Relaxed structures from a DFT study of these cases:
- the reaction Fe* + Cl* + Hacac(g) → Fe(acac)* + HCl(g) at a top Fe atom (originally bonded to 5 Cl) on FeCl2(10-14)
- the reaction Fe(acac)* + Cl* → Fe vacancy + FeCl(acac)(g) at a top Fe atom (originally bonded to 5 Cl) on FeCl2(10-14)
- the reaction Fe* + 2 Cl* → Fe vacancy + FeCl2(g) at a top Fe atom (originally bonded to 5 Cl) on FeCl2(10-14)
- the reaction Fe* + 2 Cl* + Hacac(g) → Fe vacancy + FeCl(acac)(g) + HCl(g) at a top Fe atom (originally bonded to 5 Cl) on FeCl2(10-14)
- the etch reaction FeCl2(s) + Hacac(g) → FeCl(acac)(g) + HCl(g) of bulk FeCl2 (C2/m)
- a top Fe atom (originally bonded to 5 Cl) carrying 1 acac (the surface has 1 Cl fewer) on FeCl2(10-14)

They can include metastable forms and reference structures, such as a clean host or a free molecule. Learned potentials proposed many of the starting structures, and made any amorphous part.

A slab (C5Cl47Fe24H7O2, net moment 96 μB), relaxed in r2SCAN+rVV10 with the first 18 atoms held:
85
Lattice="12.7054 0 0 4.7494 11.7843 0 0 0 27.5" pbc="T T F"
Cl 12.694 0.236 6
Cl 2.897 2.197 6.006
Cl 5.807 4.163 6.002
Cl 8.714 6.128 6.001
Cl 11.624 8.093 6
Cl 14.535 10.052 6.007
Cl 7.803 0.85 6.391
Cl 10.709 2.814 6.392
Cl 13.62 4.779 6.391
Cl 3.822 6.742 6.392
Cl 6.731 8.708 6.392
Cl 9.64 10.672 6.392
Fe 10.369 0.434 6.54
Fe 13.275 2.403 6.539
Fe 3.48 4.364 6.538
Fe 6.388 6.33 6.539
Fe 9.296 8.295 6.538
Fe 12.207 10.258 6.539
Cl 10.182 0.486 8.921
Fe 7.79 0.958 8.857
Cl 13.083 2.445 8.926
Fe 10.697 2.925 8.865
Cl 8.317 3.37 8.885
Cl 3.282 4.4 8.924
Fe 13.608 4.882 8.86
Cl 11.221 5.344 8.868
Cl 6.191 6.379 8.916
Fe 3.808 6.846 8.861
Cl 14.132 7.299 8.89
Cl 9.094 8.343 8.916
Fe 6.713 8.824 8.864
Cl 4.338 9.27 8.919
Cl 12.018 10.309 8.917
Fe 9.626 10.78 8.881
Cl 7.247 11.246 8.929
Cl 5.39 1.407 8.952
Cl 7.822 1.023 11.35
Cl 5.805 3.834 11.321
Fe 11.151 5.39 11.34
Cl 8.691 5.794 11.309
Cl 11.615 7.78 11.305
Cl 14.536 9.711 11.334
Cl 10.697 3.008 11.368
Fe 8.241 3.398 11.386
Cl 13.583 4.947 11.353
Cl 3.798 6.897 11.354
Fe 14.069 7.322 11.386
Cl 6.72 8.851 11.363
Fe 4.276 9.265 11.426
Cl 9.648 10.811 11.369
Fe 7.229 11.212 11.417
Cl 4.764 11.662 11.418
Fe 5.37 1.441 11.46
Cl 2.878 1.808 11.639
Fe 5.773 3.918 13.707
Fe 8.649 6.042 13.687
Fe 11.61 8.015 13.684
Fe 14.602 9.832 13.712
Fe 0.126 0.138 13.797
Cl 11.03 5.522 13.815
Cl 5.45 1.449 13.857
Cl 8.189 3.504 13.865
Cl 13.946 7.354 13.85
Cl 4.191 9.249 13.884
Cl 7.111 11.125 13.924
Cl 10.563 0.296 14.224
Fe 2.968 1.775 14.154
Cl 3.527 4.187 14.159
Cl 6.424 6.205 14.24
Cl 9.365 8.265 14.22
Cl 12.381 10.179 14.301
O 0.9 1.867 14.623
H 11.32 2.975 14.759
C 13.181 2.49 15.694
C 11.741 2.871 15.755
O 3.259 1.65 16.083
H 11.174 2.095 16.276
H 11.619 3.802 16.307
C 1.296 2.773 16.774
C 2.615 2.315 16.948
H 13.556 3.328 17.588
H 4.015 3.464 18.03
C 3.341 2.623 18.221
H 3.958 1.771 18.505
H 2.668 2.896 19.031

A slab (C5Cl47Fe24H7O2, net moment 96 μB), relaxed in r2SCAN+rVV10 with the first 18 atoms held:
85
Lattice="12.7054 0 0 4.7494 11.7843 0 0 0 27.5" pbc="T T F"
Cl 12.694 0.236 6
Cl 2.897 2.197 6.006
Cl 5.807 4.163 6.002
Cl 8.714 6.128 6.001
Cl 11.624 8.093 6
Cl 14.535 10.052 6.007
Cl 7.803 0.85 6.391
Cl 10.709 2.814 6.392
Cl 13.62 4.779 6.391
Cl 3.822 6.742 6.392
Cl 6.731 8.708 6.392
Cl 9.64 10.672 6.392
Fe 10.369 0.434 6.54
Fe 13.275 2.403 6.539
Fe 3.48 4.364 6.538
Fe 6.388 6.33 6.539
Fe 9.296 8.295 6.538
Fe 12.207 10.258 6.539
Cl 10.174 0.481 8.927
Fe 7.788 0.961 8.865
Cl 5.408 1.407 8.885
Cl 13.078 2.436 8.924
Fe 10.698 2.917 8.86
Cl 8.311 3.379 8.867
Cl 3.282 4.415 8.916
Fe 13.604 4.881 8.861
Cl 11.224 5.334 8.889
Cl 6.185 6.379 8.916
Fe 3.804 6.86 8.862
Cl 14.134 7.306 8.916
Cl 9.108 8.345 8.916
Fe 6.717 8.816 8.883
Cl 4.338 9.281 8.929
Cl 12.022 10.307 8.921
Fe 9.63 10.778 8.858
Cl 7.23 11.228 8.954
Cl 2.898 1.868 11.322
Fe 8.242 3.428 11.339
Cl 5.78 3.832 11.31
Cl 8.707 5.817 11.304
Cl 11.627 7.747 11.332
Cl 9.664 10.843 11.349
Cl 7.789 1.045 11.368
Fe 5.332 1.435 11.386
Cl 10.673 2.984 11.352
Cl 13.595 4.932 11.353
Fe 11.16 5.359 11.384
Cl 3.81 6.889 11.362
Fe 14.073 7.305 11.423
Cl 6.738 8.845 11.368
Fe 4.32 9.249 11.418
Cl 14.559 9.701 11.416
Fe 7.212 11.261 11.459
Cl 4.718 11.628 11.64
Fe 2.864 1.954 13.708
Fe 5.742 4.071 13.69
Fe 8.7 6.053 13.683
Fe 11.695 7.866 13.709
Cl 8.123 3.558 13.814
Cl 11.039 5.391 13.85
Fe 14.673 9.947 13.795
Cl 5.278 1.537 13.863
Cl 13.99 7.285 13.881
Cl 4.208 9.157 13.925
Cl 7.291 11.271 13.858
Cl 13.321 2.222 14.156
Cl 6.458 6.3 14.222
Cl 12.404 10.114 14.223
Fe 4.808 11.598 14.153
Cl 3.519 4.238 14.253
Cl 9.473 8.217 14.293
O 15.443 11.682 14.619
H 8.408 1.005 14.749
C 10.269 0.523 15.687
C 8.829 0.906 15.745
O 5.098 11.473 16.082
H 8.261 0.134 16.271
H 8.708 1.841 16.292
C 11.087 0.81 16.768
C 12.407 0.355 16.945
H 10.64 1.366 17.58
H 1.089 1.515 18.03
C 0.425 0.666 18.218
H 5.8 11.604 18.5
H 12.456 0.93 19.03

A slab (C5Cl47Fe24H7O2, net moment 96 μB), relaxed in r2SCAN+rVV10 with the first 18 atoms held:
85
Lattice="12.7054 0 0 4.7494 11.7843 0 0 0 27.5" pbc="T T F"
Cl 12.694 0.236 6
Cl 2.897 2.197 6.006
Cl 5.807 4.163 6.002
Cl 8.714 6.128 6.001
Cl 11.624 8.093 6
Cl 14.535 10.052 6.007
Cl 7.803 0.85 6.391
Cl 10.709 2.814 6.392
Cl 13.62 4.779 6.391
Cl 3.822 6.742 6.392
Cl 6.731 8.708 6.392
Cl 9.64 10.672 6.392
Fe 10.369 0.434 6.54
Fe 13.275 2.403 6.539
Fe 3.48 4.364 6.538
Fe 6.388 6.33 6.539
Fe 9.296 8.295 6.538
Fe 12.207 10.258 6.539
Cl 7.219 11.273 8.791
Cl 10.171 0.484 8.921
Fe 7.778 0.951 8.859
Cl 13.083 2.448 8.925
Fe 10.689 2.925 8.863
Cl 8.302 3.363 8.869
Cl 3.281 4.417 8.924
Fe 13.598 4.892 8.863
Cl 11.216 5.338 8.877
Cl 6.189 6.414 8.926
Fe 3.798 6.863 8.863
Cl 14.131 7.314 8.881
Cl 9.069 8.359 8.922
Fe 6.707 8.851 8.87
Cl 4.345 9.302 8.923
Cl 12.008 10.304 8.914
Fe 9.622 10.792 8.871
Cl 5.375 1.405 8.955
Fe 7.225 11.277 11.176
Cl 10.682 2.987 11.342
Cl 5.805 3.838 11.288
Cl 13.597 4.965 11.344
Cl 8.701 5.788 11.307
Cl 11.606 7.749 11.296
Cl 14.49 9.74 11.314
Cl 9.602 10.812 11.348
Cl 7.785 1.016 11.351
Fe 8.235 3.392 11.368
Fe 11.158 5.358 11.381
Cl 3.803 6.945 11.351
Fe 14.062 7.34 11.382
Cl 6.721 8.964 11.43
Fe 4.235 9.321 11.415
Fe 5.342 1.458 11.488
Cl 4.804 11.69 11.48
Cl 2.858 1.771 11.648
Fe 5.755 3.923 13.672
Fe 8.703 5.923 13.689
Fe 11.637 7.944 13.672
Fe 14.481 9.997 13.693
Cl 8.154 3.444 13.841
Cl 13.942 7.394 13.847
Fe 12.744 0.255 13.87
Cl 5.334 1.482 13.869
Cl 11.046 5.419 13.851
Cl 4.051 9.35 13.853
Cl 3.537 4.362 14.013
Cl 13.131 2.555 14.134
Fe 2.729 2.061 14.194
Cl 9.404 8.204 14.162
Cl 10.456 0.393 14.308
Cl 6.485 6.196 14.256
Cl 12.258 10.196 14.25
O 1.961 0.001 14.505
H 6.719 9.165 14.469
C 7.201 11.008 15.443
C 6.764 9.587 15.472
H 5.759 9.526 15.895
O 3.201 2.003 16.076
H 7.429 8.987 16.087
C 8.066 11.452 16.427
C 3.637 1.006 16.723
H 8.463 10.697 17.09
H 5.521 1.58 17.471
C 4.54 1.311 17.876
H 4.165 2.18 18.416
H 4.664 0.466 18.549

A slab (C5Cl47Fe24H7O2, net moment 96 μB), relaxed in r2SCAN+rVV10 with the first 18 atoms held:
85
Lattice="12.7054 0 0 4.7494 11.7843 0 0 0 27.5" pbc="T T F"
Cl 12.694 0.236 6
Cl 2.897 2.197 6.006
Cl 5.807 4.163 6.002
Cl 8.714 6.128 6.001
Cl 11.624 8.093 6
Cl 14.535 10.052 6.007
Cl 7.803 0.85 6.391
Cl 10.709 2.814 6.392
Cl 13.62 4.779 6.391
Cl 3.822 6.742 6.392
Cl 6.731 8.708 6.392
Cl 9.64 10.672 6.392
Fe 10.369 0.434 6.54
Fe 13.275 2.403 6.539
Fe 3.48 4.364 6.538
Fe 6.388 6.33 6.539
Fe 9.296 8.295 6.538
Fe 12.207 10.258 6.539
Cl 10.174 0.479 8.926
Fe 7.79 0.957 8.859
Cl 5.407 1.406 8.884
Cl 13.076 2.454 8.923
Fe 10.694 2.921 8.864
Cl 8.311 3.379 8.875
Cl 3.268 4.414 8.918
Fe 13.595 4.903 8.871
Cl 11.219 5.34 8.911
Cl 6.191 6.375 8.916
Fe 3.803 6.848 8.879
Cl 14.137 7.327 8.932
Cl 9.116 8.337 8.913
Fe 6.73 8.81 8.852
Cl 4.333 9.266 8.935
Cl 12.021 10.304 8.924
Fe 9.628 10.776 8.864
Cl 7.243 11.223 8.896
Cl 2.893 1.842 11.31
Cl 5.766 3.822 11.311
Cl 8.692 5.799 11.328
Cl 11.626 7.755 11.347
Cl 6.766 8.862 11.335
Cl 7.783 1.031 11.351
Fe 5.347 1.424 11.38
Cl 10.669 2.987 11.367
Fe 8.227 3.413 11.354
Cl 13.59 4.955 11.372
Fe 11.153 5.371 11.42
Cl 3.816 6.865 11.369
Fe 14.099 7.327 11.43
Fe 4.328 9.255 11.418
Cl 9.632 10.838 11.357
Fe 7.185 11.245 11.404
Cl 4.73 11.679 11.402
Cl 14.609 9.715 11.587
Fe 2.908 1.996 13.688
Fe 5.755 4.06 13.688
Fe 8.726 6.037 13.704
Fe 11.674 8.117 13.704
Cl 8.079 3.47 13.826
Cl 4.416 9.216 13.842
Fe 4.73 11.669 13.789
Cl 5.246 1.496 13.858
Cl 11.011 5.397 13.878
Cl 13.911 7.314 13.905
Cl 7.134 11.281 13.885
Cl 13.358 2.217 14.124
Fe 14.722 9.756 14.111
Cl 12.365 10.308 14.136
Cl 3.532 4.258 14.25
Cl 6.492 6.267 14.263
Cl 9.436 8.253 14.274
H 10.556 2.44 14.617
O 15.579 11.683 14.584
C 10.375 0.565 15.623
C 10.541 2.045 15.63
H 11.491 2.312 16.099
O 14.777 9.461 16.057
H 9.74 2.515 16.198
C 14.538 11.725 16.706
C 14.441 10.33 16.909
H 9.432 0.582 17.501
H 12.805 9.687 18.072
C 13.884 9.822 18.202
H 14.314 8.849 18.432
H 14.04 10.518 19.024

A molecule (C5ClFeH7O2, net moment 4 μB), relaxed in r2SCAN+rVV10:
16
C5ClFeH7O2
Fe 0.563 2.106 1.388
Cl 1.032 3.847 2.534
O 1.232 1.403 -0.267
C 0.849 0.327 -0.843
C 1.54 0.01 -2.132
C -0.142 -0.529 -0.348
C -0.85 -0.329 0.842
C -1.89 -1.315 1.271
O -0.679 0.664 1.63
H 1.387 0.835 -2.829
H 1.188 -0.916 -2.578
H 2.615 -0.054 -1.952
H -0.377 -1.409 -0.929
H -2.008 -2.133 0.566
H -2.842 -0.795 1.396
H -1.619 -1.712 2.251
